Relaxed structures from a DFT study of the reaction O-H* + SiMe3(NMe2) → O-SiMe3* + HNMe2 (first ligand exchange) on amorphous HfO2 with 6.7 OH per nm²

They can include metastable forms and reference structures, such as a clean host or a free molecule. Learned potentials proposed many of the starting structures, and made any amorphous part.

A slab (H14Hf28O63), relaxed in r2SCAN+rVV10 with the first 49 atoms held:
105
Lattice="11.0452 0 0 -0.3012 10.8186 0 0 0 30" pbc="T T F"
H 3.936 6.808 6
O 4.147 7.473 6.655
H 0.503 1.544 7.021
H 2.618 3.776 7.005
O 1.034 0.885 7.479
O 1.971 3.436 7.627
H 6.892 8.544 7.691
O 1.544 9.102 7.87
O 9.528 8.735 8.066
Hf 3.057 7.979 8.209
H 4.377 10.627 8.22
O 2.018 6.307 8.3
O 4.565 9.685 8.312
O 6.901 8.257 8.61
Hf -0.088 9.996 8.559
O 10.165 4.413 8.75
Hf 2.333 1.742 8.914
O 4.261 1.958 8.916
Hf 1.026 4.792 8.981
H 6.879 6.044 8.958
O 9.872 0.572 9.287
O 6.962 5.309 9.578
O 7.571 2.533 9.751
Hf 8.725 8.243 9.782
O 1.72 0.124 9.932
Hf 5.617 9.168 10.042
O 1.548 3.061 10.13
Hf 8.717 4.309 10.109
O 3.958 7.954 10.117
Hf 5.618 2.347 10.356
O 9.403 6.454 10.389
O 10.53 9.066 10.431
O 5.564 0.263 10.567
Hf 8.797 1.012 10.78
O 7.66 9.826 10.836
O 0.983 5.385 10.872
O 5.046 4.194 10.951
O 6.887 7.56 10.973
O 9.74 2.813 11.216
Hf 6.206 5.764 11.69
O 1.466 8.172 11.661
Hf 0.733 10.249 11.7
Hf -0.152 6.857 11.828
Hf 0.517 3.438 11.92
O 7.726 4.499 11.956
O 4.279 2.079 12.061
O 6.846 1.814 12.203
Hf 3.387 7.977 12.179
O 5.192 9.052 12.168
O 9.957 0.164 12.263
O 0.98 1.478 12.339
O 4.173 6.113 12.328
O 2.797 10.177 12.549
Hf 5.154 0.3 12.634
O 10.297 5.037 12.595
Hf 7.384 8.697 12.745
Hf 4.026 4.004 12.766
O 9.407 8.091 12.791
O 2.089 3.871 13.161
O 6.734 6.885 13.467
O 6.69 10.459 13.487
Hf 7.481 3.125 13.61
O 5.773 4.242 13.607
O 0.451 9.904 13.729
O 0.391 6.87 13.918
Hf 10.79 1.063 13.99
O -0.071 3.154 14.23
O 3.018 8.109 14.241
O 8.86 1.725 14.261
O 4.432 0.15 14.532
Hf 10.225 5.152 14.58
O 8.281 4.697 14.805
Hf 10.157 8.595 14.752
O 7.942 8.764 14.834
Hf 2.248 10.083 14.761
H 5.798 4.866 14.923
O 3.202 5.2 15.015
Hf 7.913 0.128 15.14
O 1.573 1.226 15.07
O 6.563 1.865 15.091
Hf 1.863 3.327 15.162
O 3.904 2.859 15.3
Hf 7.419 6.693 15.376
Hf 1.929 6.801 15.375
O 9.629 10.519 15.393
O 9.46 6.838 15.618
O 0.747 5.049 15.82
O 5.881 5.308 15.842
O 0.994 8.62 15.86
Hf 4.93 1.325 16.085
O 3.116 10.679 16.71
O 6.248 10.702 16.711
Hf 4.188 4.674 16.802
O 6.639 7.645 16.954
H 6.154 9.774 17
O 2.352 3.588 17.246
O 2.959 6.455 17.169
H 6.048 7.144 17.536
H 2.512 10.736 17.455
O 5.046 2.804 17.611
H 1.68 4.163 17.631
H 3.165 6.92 17.984
H 5.433 2.807 18.487
O 4.917 5.535 18.486
H 5.67 5.208 18.98

A slab (C5H29Hf28NO63Si), relaxed in r2SCAN+rVV10 with the first 49 atoms held:
127
Lattice="11.0452 0 0 -0.3012 10.8186 0 0 0 30" pbc="T T F"
H 3.936 6.808 6
O 4.147 7.473 6.655
H 0.503 1.544 7.021
H 2.618 3.776 7.005
O 1.034 0.885 7.479
O 1.971 3.436 7.627
H 6.892 8.544 7.691
O 1.544 9.102 7.87
O 9.528 8.735 8.066
Hf 3.057 7.979 8.209
H 4.377 10.627 8.22
O 2.018 6.307 8.3
O 4.565 9.685 8.312
O 6.901 8.257 8.61
Hf -0.088 9.996 8.559
O 10.165 4.413 8.75
Hf 2.333 1.742 8.914
O 4.261 1.958 8.916
Hf 1.026 4.792 8.981
H 6.879 6.044 8.958
O 9.872 0.572 9.287
O 6.962 5.309 9.578
O 7.571 2.533 9.751
Hf 8.725 8.243 9.782
O 1.72 0.124 9.932
Hf 5.617 9.168 10.042
O 1.548 3.061 10.13
Hf 8.717 4.309 10.109
O 3.958 7.954 10.117
Hf 5.618 2.347 10.356
O 9.403 6.454 10.389
O 10.53 9.066 10.431
O 5.564 0.263 10.567
Hf 8.797 1.012 10.78
O 7.66 9.826 10.836
O 0.983 5.385 10.872
O 5.046 4.194 10.951
O 6.887 7.56 10.973
O 9.74 2.813 11.216
Hf 6.206 5.764 11.69
O 1.466 8.172 11.661
Hf 0.733 10.249 11.7
Hf -0.152 6.857 11.828
Hf 0.517 3.438 11.92
O 7.726 4.499 11.956
O 4.279 2.079 12.061
O 6.846 1.814 12.203
Hf 3.387 7.977 12.179
O 5.192 9.052 12.168
O 9.971 0.174 12.257
O 4.181 6.126 12.347
O 1 1.492 12.354
Hf 5.163 0.301 12.63
O 10.289 5.044 12.599
O 2.786 10.188 12.557
Hf 7.383 8.696 12.748
Hf 4.042 3.958 12.821
O 9.408 8.103 12.799
O 2.072 4.001 13.144
O 6.751 6.895 13.477
O 6.703 10.467 13.483
Hf 7.49 3.153 13.588
O 5.813 4.315 13.604
O 0.445 9.914 13.734
O 0.385 6.88 13.924
Hf 10.782 1.068 13.989
O -0.063 3.158 14.213
O 3.001 8.117 14.246
O 8.856 1.74 14.266
O 4.473 0.073 14.532
Hf 10.24 5.158 14.583
O 3.88 2.801 14.84
O 8.3 4.704 14.83
Hf 10.148 8.615 14.755
Hf 2.253 10.084 14.754
H 5.802 4.894 14.946
O 7.939 8.774 14.85
O 6.541 1.904 15.047
Hf 7.89 0.156 15.144
O 1.547 1.233 15.091
Hf 1.881 3.334 15.104
O 3.23 5.254 15.096
Hf 7.444 6.709 15.39
Hf 1.906 6.823 15.374
O 9.613 10.538 15.404
O 9.484 6.847 15.633
O 0.772 5.027 15.817
O 5.889 5.339 15.87
O 0.987 8.642 15.868
Hf 4.839 1.444 15.96
O 6.503 0.016 16.707
H 9.611 2.753 16.736
O 3.102 10.779 16.695
Hf 4.18 4.85 16.87
O 6.734 7.618 17.019
H 6.056 9.938 17.049
O 2.616 3.42 17.117
O 2.907 6.577 17.209
H 2.76 0.092 17.399
H 0.882 0.928 17.42
O 5.235 3.009 17.406
H 6.188 3.164 17.423
H 6.15 7.143 17.629
H 8.551 1.824 17.803
C 9.257 2.662 17.767
H 1.869 3.541 17.788
H 8.698 3.571 18.006
H 3.079 7.099 17.996
H 10.485 5.106 18.119
C 0.538 0.805 18.451
H 10.65 10.732 18.471
O 4.858 5.708 18.575
H 0.907 5.76 18.823
Si 10.627 2.309 18.989
N 0.703 3.68 19.033
C 0.114 5.022 18.969
H 1.396 0.616 19.103
H 5.483 5.226 19.122
H 2.49 4.348 19.929
H 10.617 5.279 19.891
C 1.694 3.618 20.113
H 2.153 2.629 20.153
H 9.128 1.256 20.655
C 9.885 2.043 20.686
H 9.404 2.948 21.065
H 1.253 3.839 21.095
H 10.641 1.74 21.414

A slab (C5H29Hf28NO63Si), relaxed in r2SCAN+rVV10 with the first 49 atoms held:
127
Lattice="11.0452 0 0 -0.3012 10.8186 0 0 0 30" pbc="T T F"
H 3.936 6.808 6
O 4.147 7.473 6.655
H 0.503 1.544 7.021
H 2.618 3.776 7.005
O 1.034 0.885 7.479
O 1.971 3.436 7.627
H 6.892 8.544 7.691
O 1.544 9.102 7.87
O 9.528 8.735 8.066
Hf 3.057 7.979 8.209
H 4.377 10.627 8.22
O 2.018 6.307 8.3
O 4.565 9.685 8.312
O 6.901 8.257 8.61
Hf -0.088 9.996 8.559
O 10.165 4.413 8.75
Hf 2.333 1.742 8.914
O 4.261 1.958 8.916
Hf 1.026 4.792 8.981
H 6.879 6.044 8.958
O 9.872 0.572 9.287
O 6.962 5.309 9.578
O 7.571 2.533 9.751
Hf 8.725 8.243 9.782
O 1.72 0.124 9.932
Hf 5.617 9.168 10.042
O 1.548 3.061 10.13
Hf 8.717 4.309 10.109
O 3.958 7.954 10.117
Hf 5.618 2.347 10.356
O 9.403 6.454 10.389
O 10.53 9.066 10.431
O 5.564 0.263 10.567
Hf 8.797 1.012 10.78
O 7.66 9.826 10.836
O 0.983 5.385 10.872
O 5.046 4.194 10.951
O 6.887 7.56 10.973
O 9.74 2.813 11.216
Hf 6.206 5.764 11.69
O 1.466 8.172 11.661
Hf 0.733 10.249 11.7
Hf -0.152 6.857 11.828
Hf 0.517 3.438 11.92
O 7.726 4.499 11.956
O 4.279 2.079 12.061
O 6.846 1.814 12.203
Hf 3.387 7.977 12.179
O 5.192 9.052 12.168
O 9.971 0.159 12.251
O 0.986 1.481 12.34
O 4.175 6.113 12.33
Hf 5.156 0.299 12.637
O 10.296 5.038 12.596
O 2.799 10.177 12.55
Hf 7.385 8.699 12.745
Hf 4.027 4 12.772
O 9.41 8.092 12.792
O 2.086 3.88 13.159
O 6.743 6.885 13.47
O 6.693 10.459 13.492
Hf 7.485 3.129 13.601
O 5.777 4.25 13.608
O 0.458 9.905 13.729
O 0.395 6.867 13.92
Hf 10.792 1.062 13.984
O 8.86 1.718 14.223
O -0.073 3.155 14.231
O 3.02 8.11 14.244
O 4.435 0.155 14.531
Hf 10.225 5.153 14.581
Hf 10.164 8.596 14.75
O 8.286 4.692 14.813
O 7.946 8.767 14.836
Hf 2.256 10.09 14.76
H 5.802 4.879 14.918
O 3.199 5.196 15.019
Hf 7.92 0.138 15.143
O 1.568 1.227 15.075
O 6.572 1.873 15.092
Hf 1.861 3.328 15.157
O 3.894 2.853 15.268
Hf 7.421 6.708 15.381
Hf 1.934 6.801 15.377
O 9.635 10.52 15.386
O 9.463 6.842 15.619
O 0.74 5.044 15.834
O 5.881 5.325 15.838
O 0.995 8.621 15.862
Hf 4.931 1.348 16.09
O 3.115 10.701 16.713
O 6.232 10.682 16.692
H 8.246 2.321 16.794
Hf 4.199 4.663 16.802
O 6.613 7.683 16.938
H 6.124 9.741 16.939
H 9.968 2.444 17.151
O 2.362 3.572 17.247
O 2.957 6.453 17.17
H 2.499 10.774 17.447
H 6.048 7.169 17.535
C 9.001 2.149 17.569
O 5.112 2.835 17.579
H 1.699 4.162 17.625
H 7.616 5.054 17.737
H 9.064 1.088 17.818
H 9.359 5.303 17.93
H 3.167 6.914 17.986
H 5.796 2.888 18.299
C 8.446 4.993 18.448
O 4.904 5.539 18.489
H 7.088 0.736 18.996
Si 8.593 3.231 19.031
H 5.565 5.089 19.018
H 8.265 5.722 19.24
N 7.005 2.745 19.641
C 6.789 1.314 19.87
H 5.724 1.127 20.042
H 10.884 3.323 19.964
C 9.899 3.056 20.357
H 7.337 0.945 20.749
H 9.964 2.029 20.724
H 6.741 4.574 20.67
C 6.505 3.513 20.781
H 5.417 3.413 20.857
H 9.701 3.707 21.212
H 6.942 3.175 21.731

A slab (C5H29Hf28NO63Si), relaxed in r2SCAN+rVV10 with the first 49 atoms held:
127
Lattice="11.0452 0 0 -0.3012 10.8186 0 0 0 30" pbc="T T F"
H 3.936 6.808 6
O 4.147 7.473 6.655
H 0.503 1.544 7.021
H 2.618 3.776 7.005
O 1.034 0.885 7.479
O 1.971 3.436 7.627
H 6.892 8.544 7.691
O 1.544 9.102 7.87
O 9.528 8.735 8.066
Hf 3.057 7.979 8.209
H 4.377 10.627 8.22
O 2.018 6.307 8.3
O 4.565 9.685 8.312
O 6.901 8.257 8.61
Hf -0.088 9.996 8.559
O 10.165 4.413 8.75
Hf 2.333 1.742 8.914
O 4.261 1.958 8.916
Hf 1.026 4.792 8.981
H 6.879 6.044 8.958
O 9.872 0.572 9.287
O 6.962 5.309 9.578
O 7.571 2.533 9.751
Hf 8.725 8.243 9.782
O 1.72 0.124 9.932
Hf 5.617 9.168 10.042
O 1.548 3.061 10.13
Hf 8.717 4.309 10.109
O 3.958 7.954 10.117
Hf 5.618 2.347 10.356
O 9.403 6.454 10.389
O 10.53 9.066 10.431
O 5.564 0.263 10.567
Hf 8.797 1.012 10.78
O 7.66 9.826 10.836
O 0.983 5.385 10.872
O 5.046 4.194 10.951
O 6.887 7.56 10.973
O 9.74 2.813 11.216
Hf 6.206 5.764 11.69
O 1.466 8.172 11.661
Hf 0.733 10.249 11.7
Hf -0.152 6.857 11.828
Hf 0.517 3.438 11.92
O 7.726 4.499 11.956
O 4.279 2.079 12.061
O 6.846 1.814 12.203
Hf 3.387 7.977 12.179
O 5.192 9.052 12.168
O 9.975 0.176 12.255
O 4.18 6.126 12.349
O 1.003 1.495 12.356
Hf 5.161 0.3 12.632
O 10.286 5.043 12.594
O 2.785 10.189 12.556
Hf 7.382 8.694 12.747
Hf 4.041 3.953 12.82
O 9.407 8.105 12.798
O 2.07 4.02 13.152
O 6.75 6.893 13.475
O 6.706 10.467 13.479
Hf 7.482 3.153 13.589
O 5.807 4.316 13.61
O 0.445 9.913 13.734
O 0.382 6.88 13.916
Hf 10.783 1.069 13.99
O -0.062 3.159 14.212
O 3 8.115 14.244
O 8.856 1.743 14.267
O 4.476 0.055 14.534
Hf 10.235 5.155 14.577
O 3.867 2.787 14.829
O 8.293 4.707 14.831
Hf 10.145 8.615 14.754
Hf 2.252 10.083 14.757
O 7.934 8.77 14.852
O 6.535 1.896 15.031
H 5.774 4.903 14.976
Hf 7.89 0.158 15.141
O 1.542 1.233 15.098
Hf 1.882 3.337 15.112
O 3.234 5.252 15.144
Hf 7.446 6.699 15.386
Hf 1.9 6.815 15.361
O 9.611 10.537 15.401
O 9.484 6.846 15.625
O 0.762 5.033 15.811
O 5.87 5.354 15.89
O 0.987 8.636 15.869
Hf 4.841 1.447 15.952
O 6.506 0.023 16.708
H 9.585 2.759 16.723
O 3.095 10.785 16.698
Hf 4.176 4.874 16.929
O 6.774 7.606 17.04
O 2.583 3.457 17.128
H 6.06 9.947 17.056
O 2.864 6.601 17.234
H 2.74 0.14 17.381
H 0.843 0.925 17.436
O 5.159 2.982 17.414
C 9.221 2.652 17.749
H 6.067 3.123 17.702
H 6.268 7.059 17.654
H 8.532 1.799 17.767
H 1.827 3.57 17.786
H 8.637 3.545 17.988
H 2.908 7.234 17.951
H 10.42 5.109 18.117
C 0.503 0.814 18.471
H 10.62 10.738 18.503
O 4.954 5.577 18.625
H 0.841 5.774 18.809
Si 10.578 2.318 18.988
N 0.648 3.694 19.033
C 0.053 5.032 18.964
H 1.364 0.638 19.122
H 4.757 6.272 19.25
H 2.445 4.352 19.918
H 10.557 5.291 19.886
C 1.638 3.638 20.113
H 2.087 2.645 20.168
H 9.098 1.245 20.657
C 9.815 2.068 20.678
H 9.28 2.96 21.012
H 1.2 3.88 21.091
H 10.567 1.827 21.433

A slab (C5H29Hf28NO63Si), relaxed in r2SCAN+rVV10 with the first 49 atoms held:
127
Lattice="11.0452 0 0 -0.3012 10.8186 0 0 0 30" pbc="T T F"
H 3.936 6.808 6
O 4.146 7.474 6.655
H 0.503 1.544 7.021
H 2.618 3.776 7.006
O 1.034 0.885 7.479
O 1.971 3.436 7.627
H 6.892 8.544 7.691
O 1.544 9.102 7.87
O 9.528 8.735 8.066
Hf 3.057 7.979 8.209
H 4.377 10.627 8.22
O 2.018 6.307 8.3
O 4.565 9.685 8.312
O 6.901 8.256 8.61
Hf -0.088 9.996 8.558
O 10.165 4.413 8.75
Hf 2.333 1.742 8.914
O 4.261 1.958 8.916
Hf 1.026 4.792 8.981
H 6.879 6.044 8.958
O 9.872 0.572 9.287
O 6.962 5.309 9.578
O 7.57 2.533 9.751
Hf 8.725 8.243 9.782
O 1.72 0.124 9.932
Hf 5.617 9.168 10.042
O 1.548 3.061 10.13
Hf 8.717 4.309 10.109
O 3.958 7.954 10.117
Hf 5.618 2.347 10.356
O 9.403 6.454 10.39
O 10.53 9.066 10.431
O 5.564 0.263 10.567
Hf 8.797 1.012 10.78
O 7.66 9.826 10.836
O 0.983 5.385 10.872
O 5.046 4.194 10.951
O 6.887 7.56 10.973
O 9.74 2.813 11.216
Hf 6.206 5.764 11.69
O 1.466 8.172 11.661
Hf 0.732 10.249 11.7
Hf -0.152 6.857 11.828
Hf 0.517 3.438 11.92
O 7.726 4.499 11.956
O 4.279 2.08 12.061
O 6.846 1.814 12.203
Hf 3.387 7.977 12.179
O 5.192 9.052 12.168
O 9.97 0.159 12.252
O 0.986 1.481 12.341
O 4.175 6.114 12.331
Hf 5.155 0.3 12.637
O 10.296 5.038 12.596
O 2.799 10.177 12.55
Hf 7.385 8.699 12.745
Hf 4.027 4.001 12.772
O 9.41 8.092 12.791
O 2.086 3.879 13.159
O 6.743 6.885 13.47
O 6.692 10.459 13.492
Hf 7.485 3.129 13.602
O 5.776 4.249 13.608
O 0.458 9.905 13.729
O 0.395 6.867 13.92
Hf 10.792 1.062 13.985
O 8.86 1.718 14.225
O -0.073 3.155 14.233
O 3.02 8.111 14.244
O 4.434 0.157 14.531
Hf 10.225 5.153 14.581
Hf 10.164 8.596 14.75
O 8.286 4.693 14.812
O 7.947 8.767 14.836
Hf 2.256 10.09 14.76
H 5.801 4.881 14.916
O 3.198 5.196 15.017
Hf 7.92 0.137 15.143
O 1.568 1.227 15.075
O 6.572 1.873 15.094
Hf 1.861 3.328 15.158
O 3.895 2.853 15.27
Hf 7.421 6.709 15.381
Hf 1.934 6.802 15.377
O 9.635 10.519 15.387
O 9.463 6.842 15.619
O 0.74 5.045 15.835
O 5.88 5.326 15.836
O 0.995 8.62 15.862
Hf 4.932 1.346 16.092
O 3.116 10.699 16.713
O 6.23 10.679 16.691
H 8.222 2.282 16.816
Hf 4.199 4.662 16.8
O 6.611 7.686 16.936
H 6.123 9.738 16.937
H 9.948 2.44 17.142
O 2.361 3.574 17.247
O 2.957 6.453 17.17
H 2.502 10.77 17.449
H 6.045 7.171 17.531
C 8.993 2.135 17.581
O 5.112 2.834 17.579
H 1.699 4.168 17.621
H 7.61 5.013 17.685
H 9.078 1.078 17.845
H 9.341 5.301 17.921
H 3.17 6.914 17.985
H 5.79 2.887 18.304
C 8.421 4.983 18.42
O 4.905 5.539 18.488
H 7.076 0.736 18.996
Si 8.582 3.232 19.03
H 5.573 5.09 19.009
H 8.205 5.722 19.193
N 6.997 2.743 19.647
C 6.777 1.312 19.871
H 5.71 1.129 20.04
H 10.875 3.34 19.956
C 9.89 3.085 20.358
H 7.321 0.938 20.75
H 9.952 2.067 20.749
H 6.741 4.57 20.682
C 6.502 3.509 20.79
H 5.414 3.413 20.869
H 9.695 3.757 21.197
H 6.941 3.166 21.738

A slab (C3H22Hf28O63Si), relaxed in r2SCAN+rVV10 with the first 49 atoms held:
117
Lattice="11.0452 0 0 -0.3012 10.8186 0 0 0 30" pbc="T T F"
H 3.936 6.808 6
O 4.147 7.473 6.655
H 0.503 1.544 7.021
H 2.618 3.776 7.005
O 1.034 0.885 7.479
O 1.971 3.436 7.627
H 6.892 8.544 7.691
O 1.544 9.102 7.87
O 9.528 8.735 8.066
Hf 3.057 7.979 8.209
H 4.377 10.627 8.22
O 2.018 6.307 8.3
O 4.565 9.685 8.312
O 6.901 8.257 8.61
Hf -0.088 9.996 8.559
O 10.165 4.413 8.75
Hf 2.333 1.742 8.914
O 4.261 1.958 8.916
Hf 1.026 4.792 8.981
H 6.879 6.044 8.958
O 9.872 0.572 9.287
O 6.962 5.309 9.578
O 7.571 2.533 9.751
Hf 8.725 8.243 9.782
O 1.72 0.124 9.932
Hf 5.617 9.168 10.042
O 1.548 3.061 10.13
Hf 8.717 4.309 10.109
O 3.958 7.954 10.117
Hf 5.618 2.347 10.356
O 9.403 6.454 10.389
O 10.53 9.066 10.431
O 5.564 0.263 10.567
Hf 8.797 1.012 10.78
O 7.66 9.826 10.836
O 0.983 5.385 10.872
O 5.046 4.194 10.951
O 6.887 7.56 10.973
O 9.74 2.813 11.216
Hf 6.206 5.764 11.69
O 1.466 8.172 11.661
Hf 0.733 10.249 11.7
Hf -0.152 6.857 11.828
Hf 0.517 3.438 11.92
O 7.726 4.499 11.956
O 4.279 2.079 12.061
O 6.846 1.814 12.203
Hf 3.387 7.977 12.179
O 5.192 9.052 12.168
O 9.966 0.176 12.261
O 0.995 1.491 12.348
O 4.18 6.123 12.349
Hf 5.165 0.3 12.629
O 10.29 5.044 12.601
O 2.786 10.188 12.554
Hf 7.384 8.698 12.746
Hf 4.044 3.957 12.821
O 9.407 8.103 12.794
O 2.075 3.986 13.15
O 6.75 6.895 13.476
O 6.704 10.469 13.482
Hf 7.495 3.15 13.59
O 5.814 4.309 13.606
O 0.445 9.914 13.731
O 0.384 6.883 13.922
Hf 10.785 1.07 13.992
O -0.058 3.161 14.212
O 3.002 8.114 14.241
O 8.86 1.742 14.276
O 4.472 0.071 14.531
Hf 10.237 5.162 14.586
Hf 2.251 10.086 14.75
O 8.298 4.703 14.829
Hf 10.147 8.613 14.752
O 7.94 8.776 14.845
O 3.883 2.807 14.871
H 5.809 4.882 14.94
O 6.544 1.904 15.048
Hf 7.897 0.15 15.145
O 1.562 1.237 15.076
Hf 1.875 3.339 15.109
O 3.218 5.236 15.099
Hf 7.44 6.711 15.387
Hf 1.907 6.827 15.376
O 9.618 10.535 15.398
O 9.478 6.851 15.627
O 0.768 5.038 15.82
O 5.893 5.33 15.866
O 0.988 8.643 15.865
Hf 4.853 1.432 15.961
O 6.504 0.007 16.699
O 3.09 10.779 16.691
Hf 4.193 4.845 16.859
O 6.705 7.636 16.994
H 6.065 9.928 17.043
O 2.577 3.447 17.166
O 2.959 6.6 17.176
H 10.528 2.869 17.275
H 2.755 0.058 17.404
H 0.304 1.311 17.444
O 5.185 2.979 17.44
H 6.128 3.107 17.591
H 6.134 7.164 17.617
C 0.087 2.254 17.952
H 3.071 7.076 18.001
Si 1.627 3.157 18.507
H 0.637 5.414 18.628
O 4.855 5.679 18.576
H 10.507 2.029 18.821
H 5.474 5.219 19.147
H 2.894 1.139 19.29
C 1.176 4.767 19.323
C 2.616 2.114 19.697
H 2.069 5.298 19.664
H 3.545 2.626 19.964
H 0.541 4.591 20.194
H 2.054 1.939 20.618

A slab (C3H22Hf28O63Si), relaxed in r2SCAN+rVV10 with the first 49 atoms held:
117
Lattice="11.0452 0 0 -0.3012 10.8186 0 0 0 30" pbc="T T F"
H 3.936 6.808 6
O 4.147 7.473 6.655
H 0.503 1.544 7.021
H 2.618 3.776 7.005
O 1.034 0.885 7.479
O 1.971 3.436 7.627
H 6.892 8.544 7.691
O 1.544 9.102 7.87
O 9.528 8.735 8.066
Hf 3.057 7.979 8.209
H 4.377 10.627 8.22
O 2.018 6.307 8.3
O 4.565 9.685 8.312
O 6.901 8.257 8.61
Hf -0.088 9.996 8.559
O 10.165 4.413 8.75
Hf 2.333 1.742 8.914
O 4.261 1.958 8.916
Hf 1.026 4.792 8.981
H 6.879 6.044 8.958
O 9.872 0.572 9.287
O 6.962 5.309 9.578
O 7.571 2.533 9.751
Hf 8.725 8.243 9.782
O 1.72 0.124 9.932
Hf 5.617 9.168 10.042
O 1.548 3.061 10.13
Hf 8.717 4.309 10.109
O 3.958 7.954 10.117
Hf 5.618 2.347 10.356
O 9.403 6.454 10.389
O 10.53 9.066 10.431
O 5.564 0.263 10.567
Hf 8.797 1.012 10.78
O 7.66 9.826 10.836
O 0.983 5.385 10.872
O 5.046 4.194 10.951
O 6.887 7.56 10.973
O 9.74 2.813 11.216
Hf 6.206 5.764 11.69
O 1.466 8.172 11.661
Hf 0.733 10.249 11.7
Hf -0.152 6.857 11.828
Hf 0.517 3.438 11.92
O 7.726 4.499 11.956
O 4.279 2.079 12.061
O 6.846 1.814 12.203
Hf 3.387 7.977 12.179
O 5.192 9.052 12.168
O 9.966 0.176 12.261
O 0.996 1.491 12.349
O 4.18 6.123 12.348
Hf 5.157 0.297 12.628
O 10.29 5.044 12.6
O 2.789 10.189 12.552
Hf 7.382 8.699 12.746
Hf 4.044 3.957 12.822
O 9.408 8.104 12.794
O 2.074 3.99 13.151
O 6.75 6.896 13.475
O 6.699 10.468 13.484
Hf 7.494 3.15 13.588
O 5.814 4.31 13.606
O 0.446 9.915 13.731
O 0.385 6.883 13.922
Hf 10.785 1.07 13.993
O -0.059 3.161 14.212
O 3.002 8.115 14.241
O 8.859 1.742 14.275
O 4.469 0.071 14.532
Hf 10.237 5.162 14.586
Hf 10.146 8.614 14.75
O 8.298 4.705 14.827
O 7.941 8.776 14.843
Hf 2.249 10.085 14.755
O 3.881 2.805 14.865
H 5.81 4.881 14.945
O 6.544 1.906 15.049
Hf 7.895 0.151 15.144
O 1.56 1.237 15.077
Hf 1.875 3.339 15.109
O 3.22 5.238 15.102
Hf 7.44 6.711 15.386
Hf 1.907 6.827 15.376
O 9.617 10.535 15.397
O 9.478 6.852 15.627
O 0.768 5.038 15.819
O 5.895 5.329 15.87
O 0.991 8.645 15.866
Hf 4.852 1.435 15.958
O 6.501 0.007 16.697
O 3.089 10.779 16.694
Hf 4.192 4.849 16.865
O 6.701 7.641 16.989
H 6.063 9.928 17.043
O 2.577 3.452 17.167
O 2.957 6.602 17.179
H 10.544 2.827 17.258
H 2.759 0.046 17.412
O 5.184 2.983 17.438
H 0.333 1.283 17.464
H 6.128 3.115 17.577
H 6.131 7.17 17.613
C 0.102 2.233 17.953
H 3.066 7.082 18.002
Si 1.626 3.162 18.507
H 0.598 5.405 18.611
O 4.857 5.685 18.578
H 10.515 2.019 18.82
H 5.477 5.226 19.149
H 2.922 1.172 19.306
C 1.147 4.771 19.309
H 2.029 5.32 19.65
C 2.626 2.143 19.708
H 3.543 2.672 19.976
H 0.514 4.589 20.182
H 2.065 1.96 20.627

A slab (C3H22Hf28O63Si), relaxed in r2SCAN+rVV10 with the first 49 atoms held:
117
Lattice="11.0452 0 0 -0.3012 10.8186 0 0 0 30" pbc="T T F"
H 3.936 6.808 6
O 4.147 7.473 6.655
H 0.503 1.544 7.021
H 2.618 3.776 7.005
O 1.034 0.885 7.479
O 1.971 3.436 7.627
H 6.892 8.544 7.691
O 1.544 9.102 7.87
O 9.528 8.735 8.066
Hf 3.057 7.979 8.209
H 4.377 10.627 8.22
O 2.018 6.307 8.3
O 4.565 9.685 8.312
O 6.901 8.257 8.61
Hf -0.088 9.996 8.559
O 10.165 4.413 8.75
Hf 2.333 1.742 8.914
O 4.261 1.958 8.916
Hf 1.026 4.792 8.981
H 6.879 6.044 8.958
O 9.872 0.572 9.287
O 6.962 5.309 9.578
O 7.571 2.533 9.751
Hf 8.725 8.243 9.782
O 1.72 0.124 9.932
Hf 5.617 9.168 10.042
O 1.548 3.061 10.13
Hf 8.717 4.309 10.109
O 3.958 7.954 10.117
Hf 5.618 2.347 10.356
O 9.403 6.454 10.389
O 10.53 9.066 10.431
O 5.564 0.263 10.567
Hf 8.797 1.012 10.78
O 7.66 9.826 10.836
O 0.983 5.385 10.872
O 5.046 4.194 10.951
O 6.887 7.56 10.973
O 9.74 2.813 11.216
Hf 6.206 5.764 11.69
O 1.466 8.172 11.661
Hf 0.733 10.249 11.7
Hf -0.152 6.857 11.828
Hf 0.517 3.438 11.92
O 7.726 4.499 11.956
O 4.279 2.079 12.061
O 6.846 1.814 12.203
Hf 3.387 7.977 12.179
O 5.192 9.052 12.168
O 9.956 0.163 12.263
O 0.98 1.477 12.339
O 4.174 6.112 12.33
O 2.797 10.177 12.547
Hf 5.152 0.299 12.635
O 10.297 5.036 12.595
Hf 7.386 8.699 12.741
Hf 4.028 4.004 12.769
O 9.408 8.091 12.789
O 2.09 3.874 13.161
O 6.738 6.884 13.465
O 6.691 10.459 13.486
Hf 7.476 3.124 13.613
O 5.771 4.246 13.621
O 0.451 9.902 13.728
O 0.389 6.868 13.915
Hf 10.79 1.063 13.991
O -0.069 3.153 14.23
O 3.021 8.107 14.237
O 8.861 1.728 14.262
O 4.432 0.145 14.532
Hf 10.225 5.149 14.58
O 8.278 4.701 14.803
Hf 10.16 8.594 14.751
O 7.945 8.762 14.83
Hf 2.249 10.084 14.762
H 5.783 4.886 14.941
O 3.205 5.188 15.026
Hf 7.914 0.129 15.138
O 1.573 1.22 15.071
O 6.563 1.86 15.092
Hf 1.867 3.326 15.164
O 3.896 2.844 15.304
Hf 7.423 6.695 15.366
Hf 1.934 6.795 15.362
O 9.631 10.518 15.392
O 9.46 6.838 15.617
O 0.747 5.049 15.819
O 5.872 5.331 15.859
O 0.997 8.613 15.857
Hf 4.933 1.317 16.094
O 3.121 10.664 16.711
O 6.25 10.69 16.705
Hf 4.19 4.662 16.824
O 6.633 7.686 16.933
H 6.162 9.756 16.98
O 2.97 6.476 17.158
O 2.347 3.595 17.254
H 6.052 7.158 17.493
H 2.527 10.711 17.465
O 5.045 2.787 17.601
H 1.669 4.171 17.625
H 3.091 6.998 17.954
H 5.531 2.927 18.416
O 4.934 5.344 18.554
H 4.509 8.355 19.131
H 7.349 7.05 19.545
H 3.111 7.605 19.934
Si 5.11 6.083 19.994
C 4.199 7.729 19.974
H 7.487 5.468 20.313
C 6.92 6.403 20.313
H 4.408 8.298 20.884
H 3.338 4.793 21.154
C 4.393 5.008 21.343
H 7.076 6.884 21.282
H 4.918 4.051 21.407
H 4.465 5.488 22.322
